Relaxed crystal structures

LaMn7Pt24 (Pm-3m), relaxed in r2SCAN:
{"group": "Pm-3m", "cell": {"a": 7.907}, "sites": [["La", "1a", 0, 0, 0], ["Mn", "3d", 0.5, 0, 0], ["Mn", "3c", 0, 0.5, 0.5], ["Mn", "1b", 0.5, 0.5, 0.5], ["Pt", "12i", 0, 0.2594, 0.2594], ["Pt", "12j", 0.5, 0.2526, 0.2526]]}

Mn7Pt24Bi (Pm-3m), relaxed in r2SCAN:
{"group": "Pm-3m", "cell": {"a": 7.882}, "sites": [["Bi", "1a", 0, 0, 0], ["Mn", "3d", 0.5, 0, 0], ["Mn", "3c", 0, 0.5, 0.5], ["Mn", "1b", 0.5, 0.5, 0.5], ["Pt", "12i", 0, 0.2569, 0.2569], ["Pt", "12j", 0.5, 0.2518, 0.2518]]}

KMn7Pt24 (Pm-3m), relaxed in r2SCAN:
{"group": "Pm-3m", "cell": {"a": 7.872}, "sites": [["K", "1a", 0, 0, 0], ["Mn", "3d", 0.5, 0, 0], ["Mn", "3c", 0, 0.5, 0.5], ["Mn", "1b", 0.5, 0.5, 0.5], ["Pt", "12i", 0, 0.2579, 0.2579], ["Pt", "12j", 0.5, 0.2517, 0.2517]]}

KPt3 (Pm-3m), relaxed in r2SCAN:
{"group": "Pm-3m", "cell": {"a": 4.116}, "sites": [["K", "1a", 0, 0, 0], ["Pt", "3c", 0, 0.5, 0.5]]}

ThMn7Pt24 (Pm-3m), relaxed in r2SCAN:
{"group": "Pm-3m", "cell": {"a": 7.911}, "sites": [["Th", "1a", 0, 0, 0], ["Mn", "3d", 0.5, 0, 0], ["Mn", "3c", 0, 0.5, 0.5], ["Mn", "1b", 0.5, 0.5, 0.5], ["Pt", "12i", 0, 0.2584, 0.2584], ["Pt", "12j", 0.5, 0.2527, 0.2527]]}

ThMn6Pt21 (R-3), relaxed in r2SCAN:
{"group": "R-3", "cell": {"a": 14.837, "c": 6.857}, "sites": [["Th", "3a", 0, 0, 0], ["Mn", "18f", 0.2368, 0.1907, 0.3274], ["Pt", "18f", 0.024, 0.1233, 0.3417], ["Pt", "18f", 0.2224, 0.0747, 0.0022], ["Pt", "18f", 0.2635, 0.3092, 0.6605], ["Pt", "9e", 0.5, 0, 0]]}

ThMn7Pt23Au (Amm2), relaxed in r2SCAN:
{"group": "Amm2", "cell": {"a": 7.921, "b": 11.208, "c": 11.211}, "sites": [["Th", "2a", 0, 0, 0.9974], ["Au", "2a", 0, 0, 0.2607], ["Mn", "2b", 0.5, 0, 0.0001], ["Mn", "4d", 0, 0.2528, 0.2498], ["Mn", "2a", 0, 0, 0.503], ["Mn", "4e", 0.5, 0.2502, 0.2498], ["Mn", "2b", 0.5, 0, 0.5004], ["Pt", "2a", 0, 0, 0.7415], ["Pt", "4d", 0, 0.2583, -0.0003], ["Pt", "8f", 0.2591, 0.1292, 0.129], ["Pt", "8f", 0.2589, 0.1291, 0.8708], ["Pt", "2b", 0.5, 0, 0.2527], ["Pt", "2b", 0.5, 0, 0.7472], ["Pt", "4e", 0.5, 0.2521, 0.0003], ["Pt", "8f", 0.2554, 0.1243, 0.3768], ["Pt", "8f", 0.253, 0.1238, 0.6237]]}

ThPt5 (F-43m), relaxed in r2SCAN:
{"group": "F-43m", "cell": {"a": 7.561}, "sites": [["Th", "4a", 0, 0, 0], ["Pt", "4c", 0.25, 0.25, 0.25], ["Pt", "16e", 0.6242, 0.6242, 0.6242]]}

CeMn7Pt24 (Pm-3m), relaxed in r2SCAN:
{"group": "Pm-3m", "cell": {"a": 7.887}, "sites": [["Ce", "1a", 0, 0, 0], ["Mn", "3d", 0.5, 0, 0], ["Mn", "3c", 0, 0.5, 0.5], ["Mn", "1b", 0.5, 0.5, 0.5], ["Pt", "12i", 0, 0.2558, 0.2558], ["Pt", "12j", 0.5, 0.252, 0.252]]}

ThMn7Pt24 (Amm2), relaxed in r2SCAN:
{"group": "Amm2", "cell": {"a": 7.927, "b": 11.206, "c": 11.195}, "sites": [["Pt", "2a", 0, 0, 0.991], ["Th", "2a", 0, 0, 0.2419], ["Mn", "2b", 0.5, 0, -0.0052], ["Mn", "4d", 0, 0.2691, 0.2435], ["Mn", "2a", 0, 0, 0.5124], ["Mn", "4e", 0.5, 0.2507, 0.2449], ["Mn", "2b", 0.5, 0, 0.4934], ["Pt", "2a", 0, 0, 0.7431], ["Pt", "4d", 0, 0.2515, -0.0064], ["Pt", "8f", 0.2544, 0.1298, 0.1191], ["Pt", "8f", 0.2539, 0.1254, 0.869], ["Pt", "2b", 0.5, 0, 0.2453], ["Pt", "2b", 0.5, 0, 0.7445], ["Pt", "4e", 0.5, 0.25, -0.0068], ["Pt", "8f", 0.2509, 0.1267, 0.371], ["Pt", "8f", 0.2554, 0.1241, 0.6185]]}

ThMn7Pt24 (P4/mmm), relaxed in r2SCAN:
{"group": "P4/mmm", "cell": {"a": 7.914, "c": 7.95}, "sites": [["Th", "1a", 0, 0, 0], ["Mn", "2f", 0, 0.5, 0], ["Mn", "1c", 0.5, 0.5, 0], ["Mn", "4k", 0.2512, 0.2512, 0.5], ["Pt", "4j", 0.2579, 0.2579, 0], ["Pt", "8s", 0.2564, 0, 0.2577], ["Pt", "8t", 0.2521, 0.5, 0.2534], ["Pt", "1b", 0, 0, 0.5], ["Pt", "2e", 0, 0.5, 0.5], ["Pt", "1d", 0.5, 0.5, 0.5]]}

MnPt3 (I4/mmm), relaxed in r2SCAN:
{"group": "I4/mmm", "cell": {"a": 3.908, "c": 7.868}, "sites": [["Mn", "2a", 0, 0, 0], ["Pt", "2b", 0, 0, 0.5], ["Pt", "4d", 0, 0.5, 0.25]]}
